Relaxed structures: Cm InGa3N4(010) [wurtzite (11-20)] on I4/mmm Sr4As2O(001)

2 cells of InGa3N4(010) on 5 of Sr4As2O(001), with [001] along [2-10]; the film is strained by +1.5% and −4.7% in the plane and +1.7% along its normal. The learned potential PET-MAD placed the film on the substrate, for up to three pairs of terminations. DFT then relaxed up to 6 Å on each side of the interface, with the rest of the substrate held and the rest of the film rigid, and the same atoms of each slab alone.

The interface (30 As, 84 Ga, 28 In, 112 N, 15 O and 60 Sr atoms), relaxed in r2SCAN+rVV10:
329
Lattice="4.8388 9.6777 0 -9.6777 4.8388 0 0 0 60.48" pbc="T T F"
Sr 0.001 0.007 7.318
Sr -4.838 4.846 7.318
Sr 0.001 4.846 7.318
Sr -4.838 9.684 7.318
Sr 0.001 9.684 7.318
As -2.423 2.415 7.851
As -7.262 7.254 7.851
As -2.423 7.254 7.851
As 2.415 7.254 7.851
As -2.423 12.093 7.851
O -4.839 4.838 9.921
O 0 4.838 9.921
O -4.839 9.676 9.921
O 0 9.676 9.921
O 4.839 9.676 9.921
Sr -7.26 4.838 10.047
Sr -2.421 4.838 10.047
Sr 2.418 4.838 10.047
Sr -2.421 9.677 10.047
Sr 2.418 9.677 10.047
Sr -4.842 2.42 10.05
Sr -0.003 2.42 10.05
Sr -4.842 7.259 10.05
Sr -0.003 7.259 10.05
Sr -4.841 12.098 10.05
As -2.419 2.419 12.306
As -7.258 7.258 12.306
As -2.419 7.258 12.306
As 2.419 7.258 12.306
As -2.419 12.097 12.306
Sr 0 0 12.916
Sr -4.839 4.839 12.916
Sr 0 4.839 12.916
Sr -4.839 9.678 12.916
Sr 0 9.678 12.916
Sr -2.419 2.419 15.418
Sr -7.258 7.258 15.418
Sr -2.419 7.258 15.418
Sr 2.419 7.258 15.418
Sr -2.419 12.097 15.418
As 0 0 16.028
As -4.839 4.839 16.028
As 0 4.839 16.028
As -4.839 9.678 16.028
As 0 9.678 16.028
Sr -4.839 2.419 18.243
O -2.419 2.419 18.243
Sr 0 2.419 18.243
Sr -7.258 4.839 18.243
Sr -2.419 4.839 18.243
Sr 2.419 4.839 18.243
O -7.258 7.258 18.243
Sr -4.839 7.258 18.243
O -2.419 7.258 18.243
Sr 0 7.258 18.243
O 2.419 7.258 18.243
Sr -2.419 9.678 18.243
Sr 2.419 9.678 18.243
Sr -4.839 12.097 18.243
O -2.419 12.097 18.243
As 0 0 20.457
As -4.839 4.839 20.457
As 0 4.839 20.457
As -4.839 9.678 20.457
As 0 9.678 20.457
Sr -2.419 2.419 21.067
Sr -7.258 7.258 21.067
Sr -2.419 7.258 21.067
Sr 2.419 7.258 21.067
Sr -2.419 12.097 21.067
Sr 0 0 23.569
Sr -4.839 4.839 23.569
Sr 0 4.839 23.569
Sr -4.839 9.678 23.569
Sr 0 9.678 23.569
As -2.419 2.419 24.179
As -7.258 7.258 24.179
As -2.419 7.258 24.179
As 2.419 7.258 24.179
As -2.419 12.097 24.179
O -4.847 4.814 26.092
O -0.018 9.65 26.149
O -4.805 9.682 26.138
O -0.001 0.023 26.183
Sr 0.002 2.439 26.201
Sr -7.226 4.869 26.245
Sr -2.486 4.826 26.258
O -0.012 4.855 26.302
Sr -0.043 7.25 26.285
Sr -4.78 12.115 26.299
Sr -2.423 9.642 26.447
Sr 2.406 9.663 26.4
Sr -4.887 7.261 26.488
Sr -7.212 9.728 26.467
Sr -0.021 12.061 26.462
As -7.409 7.355 28.521
As -2.575 6.992 28.559
As -2.419 12.455 28.559
As -2.307 2.235 28.684
As 2.696 7.25 28.699
Sr -0.388 4.665 29.03
Sr -9.47 5.119 28.973
Sr -4.848 4.499 29.584
Sr 0.15 8.874 29.747
Sr -4.479 10.344 29.694
In -7.843 8.102 31.005
N -4.351 2.375 31.174
In 3.616 8.113 31.189
Ga -2.604 1.491 31.26
N -0.018 4.34 31.449
N -9.174 4.613 31.358
Ga -2.867 6.186 31.362
N -1.278 7.249 31.37
Ga -2.787 13.231 31.424
N -4.766 6.548 31.524
N 1.907 9.291 31.476
N -6.313 9.525 31.497
N -2.735 11.323 31.582
Ga -0.922 11.043 31.826
Ga 0.108 6.128 31.896
Ga -4.989 8.336 31.959
N -7.737 6.948 32.833
Ga 0.395 0.918 32.902
N -1.397 1.884 32.941
N -2.734 4.899 32.915
In -4.338 3.527 32.964
Ga -1.095 3.799 32.982
N -6.405 4.199 32.955
Ga -6.012 6.07 33.023
N -5.38 11.88 32.965
In -1.923 8.294 33.089
Ga -6.733 10.556 33.094
N 1.229 6.764 33.246
Ga 1.232 8.786 33.159
N -0.469 9.768 33.17
Ga -3.665 11.014 33.205
N -3.861 9.097 33.266
In 1.62 3.274 34.591
Ga -2.316 1.444 34.687
N -4.073 2.282 34.651
Ga -7.29 3.861 34.711
N -0.261 4.288 34.719
N -8.967 4.875 34.677
Ga -3.111 5.811 34.676
N -4.979 6.617 34.708
N -1.63 7.014 34.722
In 4.031 8.241 34.676
Ga 0.113 6.182 34.8
Ga -4.872 8.59 34.837
N 2.155 9.233 34.785
N -6.54 9.589 34.769
Ga -0.734 10.759 34.797
N -2.572 11.573 34.771
Ga 0.476 0.997 36.376
N -1.329 1.875 36.376
In -4.43 3.396 36.377
Ga -1.215 3.85 36.376
N -6.337 4.335 36.376
N -2.904 4.841 36.376
Ga 2.895 5.835 36.376
Ga -5.95 6.227 36.376
N 1.09 6.714 36.376
N -7.709 7.027 36.377
In -2.01 8.235 36.377
Ga 1.205 8.688 36.376
N -3.918 9.174 36.376
N -0.485 9.68 36.376
Ga -3.531 11.066 36.376
N -5.29 11.866 36.377
Ga -2.321 1.389 38.035
N -4.08 2.188 38.035
In 1.619 3.396 38.036
Ga -7.263 3.85 38.035
N -0.289 4.335 38.035
N -8.953 4.841 38.035
Ga -3.153 5.835 38.035
Ga 0.098 6.227 38.035
N -4.958 6.714 38.035
N -1.661 7.027 38.035
In 4.038 8.235 38.036
Ga -4.844 8.688 38.035
N 2.131 9.174 38.035
N -6.534 9.68 38.035
Ga -0.734 10.674 38.035
N -2.539 11.553 38.035
Ga 0.476 0.997 39.694
N -1.329 1.875 39.694
In -4.43 3.396 39.694
Ga -1.215 3.85 39.694
N -6.337 4.335 39.694
N -2.904 4.841 39.694
Ga 2.895 5.835 39.694
Ga -5.95 6.227 39.694
N 1.09 6.714 39.694
N -7.709 7.027 39.694
In -2.01 8.235 39.694
Ga 1.205 8.688 39.694
N -3.918 9.174 39.694
N -0.485 9.68 39.694
Ga -3.531 11.066 39.694
N -5.29 11.866 39.694
Ga -2.321 1.389 41.353
N -4.08 2.188 41.353
In 1.619 3.396 41.353
Ga -7.263 3.85 41.353
N -0.289 4.335 41.352
N -8.953 4.841 41.353
Ga -3.153 5.835 41.353
Ga 0.098 6.227 41.353
N -4.958 6.714 41.353
N -1.661 7.027 41.353
In 4.038 8.235 41.353
Ga -4.844 8.688 41.353
N 2.131 9.174 41.352
N -6.534 9.68 41.353
Ga -0.734 10.674 41.353
N -2.539 11.553 41.353
Ga 0.476 0.997 43.011
N -1.329 1.875 43.011
In -4.43 3.396 43.012
Ga -1.215 3.85 43.011
N -6.337 4.335 43.011
N -2.904 4.841 43.012
Ga 2.895 5.835 43.011
Ga -5.95 6.227 43.011
N 1.09 6.714 43.011
N -7.709 7.027 43.012
In -2.01 8.235 43.012
Ga 1.205 8.688 43.011
N -3.918 9.174 43.011
N -0.485 9.68 43.012
Ga -3.531 11.066 43.011
N -5.29 11.866 43.012
Ga -2.321 1.389 44.67
N -4.08 2.188 44.671
In 1.619 3.396 44.671
Ga -7.263 3.85 44.67
N -0.289 4.335 44.67
N -8.953 4.841 44.67
Ga -3.153 5.835 44.67
Ga 0.098 6.227 44.67
N -4.958 6.714 44.67
N -1.661 7.027 44.671
In 4.038 8.235 44.671
Ga -4.844 8.688 44.67
N 2.131 9.174 44.67
N -6.534 9.68 44.67
Ga -0.734 10.674 44.67
N -2.539 11.553 44.67
Ga 0.476 0.997 46.329
N -1.329 1.875 46.329
In -4.43 3.396 46.33
Ga -1.215 3.85 46.329
N -6.337 4.335 46.329
N -2.904 4.841 46.329
Ga 2.895 5.835 46.329
Ga -5.95 6.227 46.329
N 1.09 6.714 46.329
N -7.709 7.027 46.33
In -2.01 8.235 46.33
Ga 1.205 8.688 46.329
N -3.918 9.174 46.329
N -0.485 9.68 46.329
Ga -3.531 11.066 46.329
N -5.29 11.866 46.33
Ga -2.321 1.389 47.988
N -4.08 2.188 47.988
In 1.619 3.396 47.989
Ga -7.263 3.85 47.988
N -0.289 4.335 47.988
N -8.953 4.841 47.988
Ga -3.153 5.835 47.988
Ga 0.098 6.227 47.988
N -4.958 6.714 47.988
N -1.661 7.027 47.988
In 4.038 8.235 47.989
Ga -4.844 8.688 47.988
N 2.131 9.174 47.988
N -6.534 9.68 47.988
Ga -0.734 10.674 47.988
N -2.539 11.553 47.988
Ga 0.481 1.01 49.629
N -1.335 1.877 49.612
Ga -1.214 3.841 49.6
N -6.335 4.318 49.628
Ga 2.9 5.848 49.629
Ga -5.975 6.219 49.608
N 1.084 6.716 49.612
Ga 1.206 8.68 49.6
N -3.915 9.156 49.628
Ga -3.555 11.058 49.608
In -4.426 3.377 49.676
N -2.902 4.838 49.651
N -7.717 7.062 49.693
In -2.006 8.215 49.676
N -0.483 9.677 49.651
N -5.297 11.901 49.693
N -0.251 4.344 51.227
N 2.169 9.183 51.227
Ga -2.333 1.383 51.275
Ga -7.236 3.799 51.305
N -8.906 4.836 51.288
Ga 0.086 6.222 51.275
N -4.975 6.68 51.288
Ga -4.817 8.638 51.305
N -6.487 9.675 51.288
N -2.555 11.518 51.288
N -4.097 2.184 51.394
In 1.657 3.431 51.421
Ga -3.15 5.798 51.356
N -1.678 7.023 51.394
In 4.076 8.27 51.421
Ga -0.731 10.637 51.356
Ga -1.369 3.728 52.648
Ga 1.051 8.566 52.648
Ga 0.473 1.224 52.734
Ga -6.209 6.113 52.689
Ga 2.893 6.062 52.734
Ga -3.789 10.952 52.689
N -1.258 1.874 52.805
N 1.162 6.713 52.805
N -6.341 4.277 52.936
N -3.921 9.116 52.936
In -4.454 3.501 53.005
N -2.832 4.794 52.992
In -2.035 8.34 53.005
N -0.413 9.633 52.992
N -7.712 7.087 53.151
N -5.292 11.926 53.151

The strained slab of Cm InGa3N4(010) [wurtzite (11-20)] alone (84 Ga, 28 In and 112 N atoms), relaxed in r2SCAN+rVV10:
224
Lattice="4.8388 9.6777 0 -9.6777 4.8388 0 0 0 35.84" pbc="T T F"
N -4.092 2.242 6.948
N -1.673 7.081 6.948
In 1.584 3.487 7.072
N -8.899 4.788 7.12
In 4.004 8.326 7.072
N -6.479 9.627 7.12
N -0.296 4.28 7.178
N 2.124 9.119 7.178
N -4.896 6.721 7.296
N -2.476 11.56 7.296
Ga -3.166 6.059 7.363
Ga -0.17 6.113 7.418
Ga -0.747 10.898 7.363
Ga 2.249 10.951 7.418
Ga -7.429 3.732 7.459
Ga -5.01 8.571 7.459
Ga 0.468 0.959 8.747
In -4.396 3.431 8.678
Ga 2.887 5.798 8.747
N -7.736 7.022 8.697
In -1.977 8.27 8.678
N -5.317 11.861 8.697
N -1.348 1.843 8.817
Ga -1.189 3.796 8.8
N -2.859 4.832 8.815
Ga -5.973 6.221 8.821
N 1.071 6.682 8.817
Ga 1.23 8.635 8.8
N -0.439 9.671 8.815
Ga -3.554 11.06 8.821
N -6.3 4.343 8.875
N -3.88 9.182 8.875
N -4.088 2.223 10.408
In 1.618 3.373 10.419
N -1.669 7.061 10.408
In 4.037 8.212 10.419
Ga -2.349 1.376 10.492
Ga -7.266 3.84 10.501
N -0.288 4.315 10.48
N -8.956 4.834 10.453
Ga -3.149 5.846 10.471
Ga 0.07 6.215 10.492
N -4.97 6.713 10.49
Ga -4.847 8.679 10.501
N 2.131 9.154 10.48
N -6.536 9.673 10.453
Ga -0.73 10.685 10.471
N -2.55 11.552 10.49
Ga 0.472 0.994 12.113
N -1.333 1.872 12.113
In -4.434 3.393 12.114
Ga -1.219 3.847 12.113
N -6.341 4.332 12.113
N -2.908 4.839 12.114
Ga 2.891 5.833 12.113
Ga -5.954 6.225 12.113
N 1.086 6.711 12.113
N -7.713 7.024 12.114
In -2.014 8.232 12.114
Ga 1.201 8.686 12.113
N -3.922 9.171 12.113
N -0.489 9.677 12.114
Ga -3.535 11.063 12.113
N -5.294 11.863 12.114
Ga -2.325 1.386 13.772
N -4.084 2.185 13.773
In 1.615 3.393 13.773
Ga -7.267 3.847 13.772
N -0.293 4.332 13.772
N -8.957 4.839 13.772
Ga -3.157 5.833 13.772
Ga 0.094 6.225 13.772
N -4.962 6.711 13.772
N -1.665 7.024 13.773
In 4.034 8.232 13.773
Ga -4.848 8.686 13.772
N 2.127 9.171 13.772
N -6.538 9.677 13.772
Ga -0.738 10.672 13.772
N -2.543 11.55 13.772
Ga 0.472 0.994 15.431
N -1.333 1.872 15.431
In -4.434 3.393 15.432
Ga -1.219 3.847 15.431
N -6.341 4.332 15.431
N -2.908 4.839 15.431
Ga 2.891 5.833 15.431
Ga -5.954 6.225 15.431
N 1.086 6.711 15.431
N -7.713 7.024 15.432
In -2.014 8.232 15.432
Ga 1.201 8.686 15.431
N -3.922 9.171 15.431
N -0.489 9.677 15.431
Ga -3.535 11.063 15.431
N -5.294 11.863 15.432
Ga -2.325 1.386 17.09
N -4.084 2.185 17.09
In 1.615 3.393 17.09
Ga -7.267 3.847 17.09
N -0.293 4.332 17.09
N -8.957 4.839 17.09
Ga -3.157 5.833 17.09
Ga 0.094 6.225 17.09
N -4.962 6.711 17.09
N -1.665 7.024 17.09
In 4.034 8.232 17.09
Ga -4.848 8.686 17.09
N 2.127 9.171 17.09
N -6.538 9.677 17.09
Ga -0.738 10.672 17.09
N -2.543 11.55 17.09
Ga 0.472 0.994 18.749
N -1.333 1.872 18.749
In -4.434 3.393 18.749
Ga -1.219 3.847 18.749
N -6.341 4.332 18.748
N -2.908 4.839 18.749
Ga 2.891 5.833 18.749
Ga -5.954 6.225 18.749
N 1.086 6.711 18.749
N -7.713 7.024 18.749
In -2.014 8.232 18.749
Ga 1.201 8.686 18.749
N -3.922 9.171 18.748
N -0.489 9.677 18.749
Ga -3.535 11.063 18.749
N -5.294 11.863 18.749
Ga -2.325 1.386 20.407
N -4.084 2.185 20.408
In 1.615 3.393 20.408
Ga -7.267 3.847 20.407
N -0.293 4.332 20.407
N -8.957 4.839 20.408
Ga -3.157 5.833 20.407
Ga 0.094 6.225 20.407
N -4.962 6.711 20.407
N -1.665 7.024 20.408
In 4.034 8.232 20.408
Ga -4.848 8.686 20.407
N 2.127 9.171 20.407
N -6.538 9.677 20.408
Ga -0.738 10.672 20.407
N -2.543 11.55 20.407
Ga 0.472 0.994 22.066
N -1.333 1.872 22.066
In -4.434 3.393 22.067
Ga -1.219 3.847 22.066
N -6.341 4.332 22.066
N -2.908 4.839 22.066
Ga 2.891 5.833 22.066
Ga -5.954 6.225 22.066
N 1.086 6.711 22.066
N -7.713 7.024 22.067
In -2.014 8.232 22.067
Ga 1.201 8.686 22.066
N -3.922 9.171 22.066
N -0.489 9.677 22.066
Ga -3.535 11.063 22.066
N -5.294 11.863 22.067
Ga -2.325 1.386 23.725
N -4.084 2.185 23.726
In 1.615 3.393 23.726
Ga -7.267 3.847 23.725
N -0.293 4.332 23.725
N -8.957 4.839 23.725
Ga -3.157 5.833 23.725
Ga 0.094 6.225 23.725
N -4.962 6.711 23.725
N -1.665 7.024 23.726
In 4.034 8.232 23.726
Ga -4.848 8.686 23.725
N 2.127 9.171 23.725
N -6.538 9.677 23.725
Ga -0.738 10.672 23.725
N -2.543 11.55 23.725
N -1.339 1.874 25.349
Ga -1.218 3.838 25.337
Ga -5.979 6.216 25.345
N 1.08 6.713 25.349
Ga 1.202 8.677 25.337
Ga -3.559 11.055 25.345
Ga 0.477 1.007 25.366
In -4.43 3.374 25.413
N -6.339 4.315 25.365
N -2.906 4.835 25.389
Ga 2.897 5.846 25.366
N -7.721 7.06 25.43
In -2.01 8.213 25.413
N -3.919 9.154 25.365
N -0.487 9.674 25.389
N -5.301 11.898 25.43
Ga -2.337 1.38 27.012
Ga -7.24 3.797 27.042
N -0.255 4.341 26.964
N -8.91 4.833 27.025
Ga 0.082 6.219 27.012
N -4.979 6.677 27.025
Ga -4.821 8.636 27.042
N 2.165 9.18 26.964
N -6.491 9.672 27.025
N -2.559 11.516 27.025
N -4.101 2.181 27.132
Ga -3.154 5.795 27.093
N -1.682 7.02 27.132
Ga -0.735 10.634 27.093
In 1.653 3.429 27.158
In 4.072 8.267 27.158
Ga -1.372 3.725 28.385
Ga -6.213 6.11 28.426
Ga 1.047 8.564 28.385
Ga -3.794 10.949 28.426
Ga 0.469 1.221 28.471
N -1.262 1.872 28.542
Ga 2.889 6.06 28.471
N 1.158 6.711 28.542
In -4.458 3.499 28.743
N -6.345 4.274 28.673
N -2.836 4.792 28.729
In -2.039 8.338 28.743
N -3.925 9.113 28.673
N -0.417 9.63 28.729
N -7.716 7.084 28.889
N -5.296 11.923 28.889
